Relaxed structures from a DFT study of a Si dangling bond (backed by three Si) near the interface of SiO2 on Si(001)

They can include metastable forms and reference structures, such as a clean host or a free molecule. Learned potentials proposed many of the starting structures, and made any amorphous part.

A periodic cell (H5O86Si166, charge -1), relaxed in r2SCAN:
257
Lattice="12.1738 0 0 0 12.1738 0 -0.3008 0.1299 29.8115" pbc="T T T"
O 0.977 8.334 0.013
O 5.995 6.065 0.116
Si 9.374 11.24 0.126
O 3.828 1.395 0.23
Si 12.023 3.936 0.434
Si 2.469 8.953 0.422
O 10.435 10.086 0.5
Si 2.265 0.957 0.572
Si 7.129 10.559 0.646
Si 5.307 1.924 0.717
Si 4.505 5.548 0.65
Si 7.486 6.6 0.696
Si 11.75 7.648 0.655
Si 9.693 3.313 0.869
O 9.876 0.311 1.006
Si 2.329 10.992 1.691
Si 3.524 7.331 1.834
Si 6.131 0.078 1.939
Si 1.083 2.512 1.907
Si 12.126 5.768 1.905
Si 7.22 8.579 1.946
Si 10.924 9.414 1.938
Si 8.459 4.937 2.028
Si 4.834 3.735 2.09
Si 9.687 1.421 2.203
Si 1.741 6.613 3.229
Si 5.336 7.999 3.247
Si 0.527 10.409 3.175
Si 4.185 11.555 3.154
Si 2.906 3.128 3.3
Si 9.054 9.087 3.345
Si 7.838 0.693 3.431
Si 11.615 1.781 3.426
Si 6.674 4.284 3.405
Si 10.292 5.56 3.36
Si 1.131 8.526 4.532
Si 3.55 1.221 4.558
Si 6.007 6.168 4.646
Si 4.761 9.796 4.633
Si 10.892 3.674 4.668
Si 2.372 4.911 4.711
Si 8.452 10.961 4.673
Si -0.047 12.111 4.719
Si 7.218 2.478 4.788
Si 9.663 7.323 4.757
Si 1.784 0.602 6.014
Si 5.34 1.829 6.016
Si 0.527 4.298 6.036
Si 4.206 5.522 6.033
Si 11.527 7.963 6.017
Si 2.932 9.143 5.968
Si 6.604 10.363 6.015
Si 9.085 3.072 6.068
Si 7.812 6.732 6.063
Si 10.272 11.549 6.051
Si 9.677 1.226 7.394
Si 1.149 2.45 7.364
Si 4.782 3.671 7.379
Si 8.438 4.895 7.411
Si -0.067 6.125 7.387
Si 3.573 7.345 7.378
Si 7.209 8.553 7.413
Si 10.884 9.746 7.419
Si 2.362 10.957 7.377
Si 5.991 12.191 7.379
Si 7.83 0.633 8.733
Si 11.501 1.852 8.743
Si 2.961 3.072 8.738
Si 10.277 5.515 8.749
Si 1.757 6.718 8.747
Si 4.175 11.565 8.747
Si 6.606 4.266 8.756
Si 5.392 7.933 8.77
Si 9.048 9.136 8.775
Si 0.535 10.387 8.758
Si -0.071 0.047 10.118
Si 3.565 1.239 10.092
Si 7.236 2.452 10.115
Si 10.901 3.686 10.108
Si 2.376 4.892 10.113
Si 5.991 6.086 10.134
Si 9.641 7.296 10.139
Si 1.127 8.541 10.095
Si 4.787 9.759 10.12
Si 8.439 10.991 10.102
Si 5.394 1.838 11.449
Si 2.95 9.131 11.448
Si 1.749 0.655 11.486
Si 9.065 3.096 11.47
Si 0.571 4.271 11.476
Si 4.173 5.488 11.523
Si 7.818 6.671 11.512
Si 11.482 7.919 11.462
Si 6.613 10.39 11.465
Si 10.262 11.62 11.46
Si 9.682 1.291 12.827
Si -0.031 6.095 12.817
Si 7.19 8.542 12.793
Si 10.835 9.76 12.774
Si 2.335 10.955 12.775
Si 5.997 12.217 12.834
Si 1.189 2.477 12.898
Si 4.809 3.631 12.855
Si 8.448 4.857 12.925
Si 3.535 7.341 12.86
Si 8.992 9.19 14.127
Si 0.502 10.319 14.098
Si 4.142 11.546 14.141
Si 7.831 0.741 14.168
Si 11.498 1.897 14.22
Si 10.358 5.505 14.195
Si 5.376 7.972 14.174
Si 3.053 3.005 14.295
Si 6.58 4.219 14.288
Si 1.739 6.69 14.259
Si 9.722 7.396 15.448
Si 8.371 11.059 15.446
Si -0.098 12.148 15.429
Si 5.979 6.158 15.502
Si 3.592 1.095 15.64
Si 10.926 3.706 15.649
Si 2.507 4.884 15.613
Si 1.053 8.54 15.57
Si 4.776 9.775 15.563
Si 7.154 2.386 15.758
Si 7.945 6.585 16.665
Si 10.281 11.433 16.731
Si 1.776 0.098 16.821
Si 2.832 9.348 16.833
Si 6.444 10.92 16.791
Si 8.892 3.548 16.901
Si 0.687 4.317 16.941
Si 11.253 8.457 16.9
Si 5.541 1.042 17.011
Si 4.308 5.568 17.031
O 8.294 5.059 17.15
O 10.736 9.953 17.273
O 2.324 10.817 17.34
O 0.408 5.774 17.617
H 4.798 4.347 17.739
H 10.036 0.146 17.9
O 7.847 7.616 17.93
O 1.263 0.758 18.221
O 1.046 3.346 18.209
O 3.068 8.42 18.18
O 6.892 10.154 18.19
O 9.233 3.097 18.442
O 11.352 7.84 18.411
Si 4.144 7.296 18.67
Si 7.031 8.671 18.832
Si 11.714 6.339 18.855
O 10.372 5.465 18.995
O 5.537 8.073 18.983
Si 1.587 2.088 19.064
Si 4.614 1.34 19.213
O 3.199 2.18 19.254
Si 9.672 4.146 19.608
O 4.34 12.014 19.815
O 3.713 6.713 20.149
O 5.626 2.135 20.202
O 0.416 6.317 20.192
O 7.836 8.81 20.223
O 0.792 1.979 20.471
O 10.768 3.418 20.508
O 8.402 4.638 20.45
H 2.138 11.008 20.586
O 6.067 5.715 20.806
O 10.593 0.873 21.148
O 8.004 1.467 21.086
H 2.411 7.943 21.105
O 8.725 11.142 21.133
Si 3.466 11.39 21.059
Si 11.54 2.199 21.203
Si 4.704 6.354 21.406
Si 6.555 2.026 21.523
Si 7.269 4.924 21.541
Si 8.123 9.698 21.546
Si 9.114 0.438 21.662
Si 0.535 6.935 21.678
O 4.203 10.099 21.697
O 1.717 8.031 21.768
O 6.731 3.514 22.135
O 11.317 7.65 22.063
O 3.345 0.36 22.202
O 5.069 7.703 22.204
O 4.001 5.244 22.34
O 6.719 9.833 22.324
O 9.191 9.028 22.534
O 5.862 1.068 22.641
Si 5.236 9.261 22.604
O 11.775 2.652 22.736
O 0.774 5.671 22.657
O 7.772 5.843 22.775
Si 4.335 1.134 23.215
O 3.904 2.685 23.172
O 9.957 4.566 23.209
Si 10.391 8.232 23.239
O 9.028 0.526 23.276
Si 3.872 4.229 23.598
Si 10.99 3.509 23.867
Si 8.947 5.645 23.877
O 9.74 7.029 24.115
Si 1.069 5.302 24.196
O 11.286 9.146 24.236
O 4.984 9.426 24.201
O 2.445 4.486 24.294
O 11.301 0.238 24.468
Si 9.847 0.925 24.605
O 4.243 0.443 24.68
O 5.037 4.506 24.692
O 10.085 2.515 24.758
O -0.105 4.325 24.75
O 1.142 6.664 25.042
O 1.696 11.983 24.968
O 4.809 7.045 25.128
O 8.373 5.105 25.274
Si 5.435 8.498 25.461
O 7.061 8.491 25.61
Si 0.222 12.157 25.62
Si 11.174 9.374 25.849
Si 3.085 12.272 25.767
O 9.066 0.429 25.902
Si 4.936 5.617 25.873
O 9.58 9.42 26.1
O -0.25 10.749 26.308
Si 1.119 7.374 26.497
O 2.257 8.527 26.506
O 0.317 1.314 26.575
O 11.861 8.131 26.643
Si 8.066 9.264 26.635
O 2.909 1.393 26.725
O 3.321 10.999 26.727
Si 7.745 5.076 26.762
O 3.656 5.264 26.766
O 6.272 5.743 26.759
O 7.448 10.752 26.817
O 4.816 8.962 26.886
O 7.458 3.556 27.205
Si 8.282 12.088 27.2
Si 3.323 9.476 27.267
Si 1.561 1.925 27.474
O 1.765 3.543 27.605
O 1.386 6.213 27.606
O 7.292 1.041 27.773
Si 2.469 5.003 27.833
O 8.731 5.895 27.753
O 8.162 8.475 28.037
Si 7.314 2.52 28.435
O 9.331 11.696 28.363
Si 8.747 7.157 28.809
O 1.304 1.182 28.887
O 3.023 9.384 28.853
H 6.038 10.472 29.215
O 5.913 2.606 29.261
O 3.188 5.151 29.276
O 10.273 7.446 29.327
O 8.592 2.804 29.361

A periodic cell (H5O86Si166, charge +1), relaxed in r2SCAN:
257
Lattice="12.1738 0 0 0 12.1738 0 -0.3008 0.1299 29.8115" pbc="T T T"
O 0.973 8.287 0.011
O 5.969 6.071 0.096
Si 9.386 11.236 0.099
O 3.837 1.363 0.182
Si 2.471 8.928 0.396
Si 2.302 0.867 0.505
O 10.442 10.068 0.465
Si 4.482 5.55 0.634
Si 11.724 7.657 0.614
Si 7.136 10.565 0.615
Si 5.307 1.912 0.678
Si 7.454 6.628 0.651
Si 9.473 3.267 0.894
O 9.919 0.283 1.018
Si 11.854 3.821 1.053
Si 2.346 10.957 1.675
Si 3.537 7.34 1.825
Si 6.131 0.077 1.908
Si 7.21 8.594 1.923
Si 10.92 9.422 1.92
Si 1.242 2.39 1.966
Si 8.401 4.989 2.033
Si 12.125 5.873 2.045
Si 4.844 3.729 2.054
Si 9.658 1.378 2.204
Si 0.53 10.421 3.15
Si 4.194 11.561 3.141
Si 5.338 8.018 3.241
Si 1.798 6.667 3.283
Si 9.044 9.105 3.321
Si 7.801 0.693 3.433
Si 11.576 1.85 3.429
Si 2.977 3.158 3.35
Si 6.645 4.288 3.413
Si 10.228 5.558 3.404
Si 3.574 1.213 4.574
Si 6.001 6.189 4.643
Si 1.138 8.572 4.557
Si 4.768 9.812 4.632
Si 10.878 3.708 4.724
Si 2.378 4.932 4.74
Si 8.454 10.972 4.665
Si -0.022 12.134 4.693
Si 7.22 2.492 4.79
Si 9.655 7.372 4.765
Si 1.792 0.628 6.014
Si 5.352 1.844 6.032
Si 11.533 7.985 6.023
Si 2.947 9.172 5.981
Si 6.609 10.381 6.013
Si 10.276 11.588 6.029
Si 9.068 3.081 6.096
Si 0.535 4.323 6.062
Si 4.217 5.544 6.052
Si 7.807 6.744 6.063
Si 9.679 1.239 7.407
Si 1.152 2.467 7.376
Si 4.787 3.687 7.39
Si 8.436 4.917 7.423
Si -0.065 6.153 7.402
Si 3.577 7.369 7.388
Si 7.216 8.572 7.412
Si 10.894 9.781 7.409
Si 2.362 10.979 7.384
Si 5.999 12.203 7.387
Si 7.832 0.649 8.743
Si 2.966 3.091 8.748
Si 11.503 1.87 8.752
Si 6.607 4.287 8.768
Si 10.278 5.536 8.757
Si 1.762 6.742 8.757
Si 5.398 7.954 8.775
Si 9.054 9.166 8.769
Si 0.538 10.409 8.762
Si 4.178 11.591 8.751
Si -0.069 0.066 10.125
Si 3.568 1.26 10.101
Si 7.24 2.471 10.121
Si 10.904 3.706 10.115
Si 2.379 4.912 10.119
Si 5.993 6.108 10.141
Si 9.646 7.324 10.137
Si 1.128 8.563 10.101
Si 4.789 9.78 10.122
Si 8.441 11.008 10.109
Si 1.752 0.673 11.491
Si 5.398 1.859 11.455
Si 9.068 3.117 11.475
Si 0.573 4.29 11.481
Si 4.175 5.509 11.528
Si 7.822 6.696 11.514
Si 11.484 7.94 11.466
Si 2.952 9.152 11.451
Si 6.613 10.41 11.47
Si 10.264 11.639 11.464
Si 5.999 0.063 12.838
Si 9.683 1.31 12.831
Si -0.029 6.115 12.819
Si 7.19 8.562 12.798
Si 10.835 9.78 12.777
Si 2.337 10.974 12.779
Si 1.191 2.496 12.9
Si 4.812 3.651 12.858
Si 8.45 4.88 12.925
Si 3.535 7.361 12.864
Si 8.993 9.211 14.131
Si 0.503 10.336 14.1
Si 4.144 11.566 14.144
Si 7.832 0.76 14.171
Si 11.5 1.915 14.219
Si 10.36 5.525 14.196
Si 5.376 7.991 14.178
Si 3.055 3.024 14.296
Si 6.583 4.239 14.289
Si 1.74 6.709 14.262
Si 9.723 7.415 15.447
Si 8.371 11.079 15.449
Si -0.098 12.166 15.426
Si 5.978 6.176 15.503
Si 3.594 1.114 15.641
Si 10.927 3.723 15.645
Si 2.508 4.902 15.613
Si 1.052 8.558 15.57
Si 4.777 9.795 15.563
Si 7.153 2.404 15.76
Si 7.946 6.602 16.666
Si 10.283 11.454 16.734
Si 1.775 0.118 16.819
Si 2.831 9.367 16.832
Si 6.444 10.94 16.795
Si 8.895 3.564 16.898
Si 0.684 4.335 16.939
Si 11.252 8.476 16.903
Si 5.541 1.062 17.017
Si 4.307 5.583 17.031
O 8.297 5.075 17.141
O 10.736 9.973 17.267
O 2.325 10.837 17.334
O 0.4 5.797 17.599
H 4.798 4.357 17.729
H 10.039 0.17 17.9
O 7.848 7.634 17.924
O 1.255 0.782 18.211
O 1.038 3.369 18.209
O 3.065 8.436 18.174
O 6.89 10.17 18.188
O 9.244 3.111 18.434
O 11.348 7.857 18.411
Si 4.139 7.312 18.667
Si 11.716 6.355 18.849
Si 7.027 8.685 18.83
O 10.377 5.478 18.996
O 5.533 8.086 18.973
Si 1.579 2.107 19.061
Si 4.604 1.36 19.22
O 3.191 2.2 19.248
Si 9.672 4.16 19.605
O 4.33 12.032 19.814
O 3.705 6.728 20.143
O 5.61 2.155 20.212
O 0.435 6.334 20.176
O 7.827 8.818 20.224
O 8.392 4.648 20.433
O 0.785 1.99 20.467
O 10.76 3.431 20.514
H 2.135 11.012 20.588
O 6.052 5.718 20.792
O 10.583 0.882 21.14
O 7.994 1.487 21.074
H 2.407 7.981 21.114
O 8.702 11.158 21.122
Si 3.465 11.391 21.056
Si 11.531 2.206 21.197
Si 4.693 6.358 21.396
Si 6.549 2.044 21.525
Si 7.261 4.936 21.523
Si 8.118 9.71 21.542
Si 9.1 0.452 21.643
Si 0.541 6.939 21.667
O 4.212 10.093 21.673
O 1.724 8.029 21.792
O 11.318 7.648 22.045
O 6.73 3.532 22.138
O 3.352 0.342 22.219
O 5.065 7.696 22.211
O 3.986 5.247 22.329
O 6.723 9.824 22.341
O 9.205 9.054 22.523
O 0.765 5.669 22.645
Si 5.234 9.258 22.591
O 5.864 1.085 22.65
O 11.765 2.65 22.736
O 7.771 5.866 22.75
Si 4.336 1.14 23.215
O 3.888 2.686 23.166
O 9.954 4.577 23.201
Si 10.397 8.242 23.215
O 9.01 0.541 23.261
Si 3.86 4.231 23.582
Si 8.945 5.667 23.846
Si 10.982 3.516 23.857
O 9.739 7.046 24.102
Si 1.061 5.301 24.18
O 11.302 9.146 24.22
O 4.967 9.423 24.192
O 2.44 4.492 24.298
O 11.28 0.242 24.46
Si 9.83 0.941 24.583
O 4.238 0.469 24.697
O -0.111 4.328 24.748
O 5.025 4.51 24.682
O 10.075 2.528 24.758
O 1.135 6.662 25.036
O 1.682 12.015 24.967
O 8.36 5.133 25.249
O 4.771 7.048 25.163
Si 5.415 8.503 25.451
O 7.043 8.476 25.604
Si 0.202 12.165 25.605
Si 3.07 0.125 25.764
Si 11.175 9.38 25.824
O 9.046 0.442 25.886
Si 4.917 5.606 25.868
O 9.578 9.426 26.073
O -0.256 10.755 26.3
Si 1.106 7.381 26.476
O 2.247 8.531 26.501
O 0.283 1.321 26.576
O 11.852 8.14 26.642
Si 8.068 9.251 26.599
O 2.884 1.425 26.732
Si 7.726 5.063 26.72
O 3.284 11.03 26.744
O 3.649 5.216 26.778
O 6.252 5.72 26.765
O 7.451 10.734 26.821
O 4.807 8.998 26.875
O 7.454 3.528 27.142
Si 3.309 9.495 27.244
Si 8.275 12.079 27.172
Si 1.525 1.933 27.46
O 1.366 6.218 27.603
O 1.68 3.556 27.676
O 7.263 1.011 27.765
Si 2.446 5.005 27.821
O 8.714 5.842 27.756
O 8.186 8.456 28.005
Si 7.276 2.505 28.365
O 9.333 11.726 28.351
Si 8.731 7.13 28.768
O 3.011 9.38 28.839
O 1.261 1.186 28.884
O 5.899 2.62 29.228
H 6.05 10.484 29.182
O 8.561 2.805 29.312
O 3.134 5.159 29.288
O 10.265 7.38 29.32

A periodic cell (H5O86Si166, net moment 1 μB), relaxed in r2SCAN:
257
Lattice="12.1738 0 0 0 12.1738 0 -0.3008 0.1299 29.8115" pbc="T T T"
O 0.979 8.324 0.003
O 5.984 6.065 0.107
Si 9.373 11.237 0.11
O 3.829 1.376 0.21
Si 2.474 8.945 0.412
Si 2.282 0.907 0.547
O 10.434 10.079 0.48
Si 4.496 5.548 0.645
Si 11.741 7.668 0.63
Si 7.129 10.557 0.631
Si 5.305 1.914 0.7
Si 7.472 6.612 0.675
Si 11.93 3.882 0.761
Si 9.575 3.278 0.887
O 9.893 0.296 1.007
Si 2.339 10.972 1.693
Si 3.534 7.335 1.831
Si 6.131 0.073 1.927
Si 7.218 8.583 1.937
Si 10.922 9.421 1.926
Si 1.152 2.424 1.959
Si 8.432 4.961 2.031
Si 12.131 5.851 1.971
Si 4.839 3.729 2.073
Si 9.681 1.387 2.212
Si 5.34 8.004 3.247
Si 0.527 10.41 3.169
Si 4.192 11.553 3.154
Si 2.943 3.136 3.328
Si 1.78 6.635 3.262
Si 9.054 9.089 3.334
Si 7.822 0.685 3.434
Si 11.599 1.781 3.445
Si 6.662 4.278 3.411
Si 10.269 5.548 3.378
Si 1.136 8.543 4.548
Si 3.563 1.212 4.571
Si 6.008 6.172 4.645
Si 4.767 9.798 4.637
Si 10.892 3.675 4.69
Si 2.378 4.914 4.729
Si 8.456 10.957 4.673
Si -0.037 12.105 4.725
Si 7.221 2.477 4.791
Si 9.666 7.336 4.76
Si 1.791 0.604 6.022
Si 5.348 1.829 6.027
Si 4.216 5.525 6.044
Si 11.533 7.965 6.023
Si 2.941 9.151 5.978
Si 6.609 10.365 6.018
Si 9.081 3.069 6.08
Si 0.532 4.301 6.051
Si 7.815 6.731 6.063
Si 10.273 11.553 6.052
Si 9.68 1.225 7.403
Si 1.153 2.45 7.374
Si 4.788 3.672 7.387
Si 8.441 4.898 7.417
Si -0.063 6.13 7.396
Si 3.578 7.35 7.385
Si 7.217 8.554 7.415
Si 10.889 9.751 7.424
Si 2.367 10.961 7.387
Si 5.998 12.19 7.387
Si 7.833 0.635 8.741
Si 2.966 3.074 8.746
Si 11.504 1.853 8.75
Si 6.611 4.268 8.764
Si 10.28 5.518 8.755
Si 1.763 6.722 8.754
Si 5.399 7.936 8.774
Si 9.052 9.14 8.779
Si 0.539 10.389 8.764
Si 4.181 11.569 8.754
Si -0.067 0.049 10.125
Si 3.57 1.242 10.099
Si 7.241 2.455 10.121
Si 10.905 3.689 10.114
Si 2.38 4.895 10.119
Si 5.995 6.089 10.139
Si 9.645 7.3 10.143
Si 1.131 8.544 10.101
Si 4.793 9.762 10.125
Si 8.443 10.993 10.109
Si 1.754 0.657 11.49
Si 5.399 1.842 11.455
Si 9.069 3.099 11.475
Si 0.575 4.274 11.481
Si 4.177 5.492 11.528
Si 7.822 6.675 11.517
Si 11.486 7.922 11.467
Si 2.955 9.133 11.452
Si 6.617 10.393 11.471
Si 10.265 11.622 11.465
Si 9.685 1.294 12.832
Si -0.027 6.098 12.821
Si 7.194 8.545 12.799
Si 10.837 9.763 12.778
Si 2.339 10.957 12.78
Si 6.001 12.22 12.839
Si 1.193 2.48 12.901
Si 4.813 3.634 12.86
Si 8.452 4.861 12.929
Si 3.538 7.343 12.865
Si 8.995 9.193 14.132
Si 0.505 10.321 14.101
Si 4.146 11.549 14.145
Si 7.834 0.744 14.173
Si 11.502 1.899 14.222
Si 10.361 5.508 14.199
Si 5.379 7.975 14.179
Si 3.056 3.008 14.299
Si 6.584 4.222 14.292
Si 1.742 6.692 14.263
Si 8.373 11.062 15.45
Si -0.095 12.15 15.43
Si 5.982 6.16 15.506
Si 9.726 7.398 15.451
Si 3.595 1.098 15.643
Si 10.93 3.708 15.65
Si 2.51 4.886 15.616
Si 1.055 8.543 15.573
Si 4.779 9.779 15.566
Si 7.156 2.388 15.763
Si 7.949 6.587 16.669
Si 10.284 11.437 16.735
Si 1.777 0.102 16.823
Si 2.834 9.352 16.835
Si 6.447 10.923 16.796
Si 8.897 3.549 16.902
Si 0.688 4.32 16.943
Si 11.255 8.461 16.904
Si 5.543 1.045 17.017
Si 4.31 5.57 17.034
O 8.299 5.06 17.149
O 10.738 9.957 17.273
O 2.327 10.821 17.34
O 0.408 5.78 17.612
H 4.8 4.346 17.739
H 10.04 0.152 17.902
O 7.85 7.618 17.931
O 1.26 0.764 18.219
O 1.043 3.352 18.213
O 3.068 8.423 18.18
O 6.895 10.156 18.192
O 9.244 3.098 18.441
O 11.354 7.843 18.414
Si 4.143 7.299 18.67
Si 7.031 8.672 18.834
Si 11.719 6.342 18.855
O 10.378 5.467 19.001
O 5.537 8.075 18.981
Si 1.585 2.091 19.065
Si 4.611 1.344 19.219
O 3.197 2.184 19.255
Si 9.675 4.148 19.61
O 4.337 12.017 19.819
O 3.711 6.716 20.148
O 5.619 2.14 20.211
O 0.43 6.323 20.188
O 7.833 8.808 20.227
O 8.399 4.636 20.442
O 0.79 1.979 20.472
O 10.766 3.42 20.517
H 2.138 11.006 20.591
O 6.062 5.711 20.801
O 10.591 0.873 21.147
O 8 1.474 21.082
H 2.408 7.959 21.112
O 8.713 11.146 21.129
Si 3.468 11.384 21.061
Si 11.538 2.197 21.203
Si 4.701 6.351 21.402
Si 6.553 2.031 21.527
Si 7.267 4.925 21.533
Si 8.121 9.7 21.547
Si 9.108 0.441 21.653
Si 0.539 6.935 21.676
O 4.209 10.087 21.684
O 1.725 8.025 21.787
O 6.732 3.519 22.139
O 11.319 7.649 22.055
O 3.353 0.341 22.218
O 5.07 7.692 22.212
O 3.994 5.239 22.334
O 6.722 9.823 22.335
O 9.199 9.04 22.532
Si 5.236 9.253 22.599
O 5.866 1.073 22.651
O 11.772 2.646 22.74
O 0.765 5.669 22.657
O 7.775 5.85 22.763
Si 4.338 1.132 23.219
O 3.896 2.68 23.17
O 9.958 4.568 23.209
Si 10.395 8.234 23.229
O 9.02 0.531 23.269
Si 3.866 4.225 23.59
Si 10.989 3.509 23.866
Si 8.947 5.652 23.863
O 9.741 7.034 24.11
Si 1.066 5.299 24.192
O 11.296 9.142 24.231
O 4.975 9.418 24.198
O 2.443 4.485 24.296
O 11.289 0.236 24.47
Si 9.837 0.93 24.596
O 4.241 0.457 24.696
O 5.031 4.505 24.687
O 10.082 2.519 24.761
O -0.106 4.323 24.754
O 1.144 6.658 25.046
O 1.688 12.001 24.973
O 4.784 7.042 25.155
O 8.365 5.117 25.263
Si 5.424 8.496 25.459
O 7.051 8.476 25.61
Si 0.21 12.157 25.618
Si 3.077 0.113 25.771
Si 11.175 9.373 25.84
O 9.049 0.435 25.893
Si 4.925 5.604 25.873
O 9.579 9.418 26.088
O -0.252 10.747 26.308
Si 1.114 7.374 26.493
O 2.254 8.524 26.516
O 0.297 1.313 26.583
O 11.857 8.13 26.645
Si 8.066 9.253 26.617
O 2.894 1.411 26.734
Si 7.736 5.067 26.744
O 3.299 11.015 26.741
O 3.65 5.224 26.773
O 6.26 5.723 26.766
O 7.446 10.739 26.814
O 4.813 8.982 26.882
O 7.463 3.539 27.179
Si 8.271 12.081 27.183
Si 3.318 9.486 27.262
Si 1.54 1.924 27.476
O 1.374 6.208 27.611
O 1.709 3.546 27.662
O 7.267 1.022 27.765
Si 2.458 4.998 27.832
O 8.723 5.87 27.755
O 8.172 8.466 28.024
Si 7.29 2.507 28.401
O 9.324 11.71 28.354
Si 8.742 7.145 28.79
O 1.277 1.18 28.894
O 3.027 9.386 28.853
O 5.901 2.61 29.244
H 6.039 10.471 29.201
O 8.57 2.787 29.343
O 3.161 5.153 29.286
O 10.273 7.414 29.321
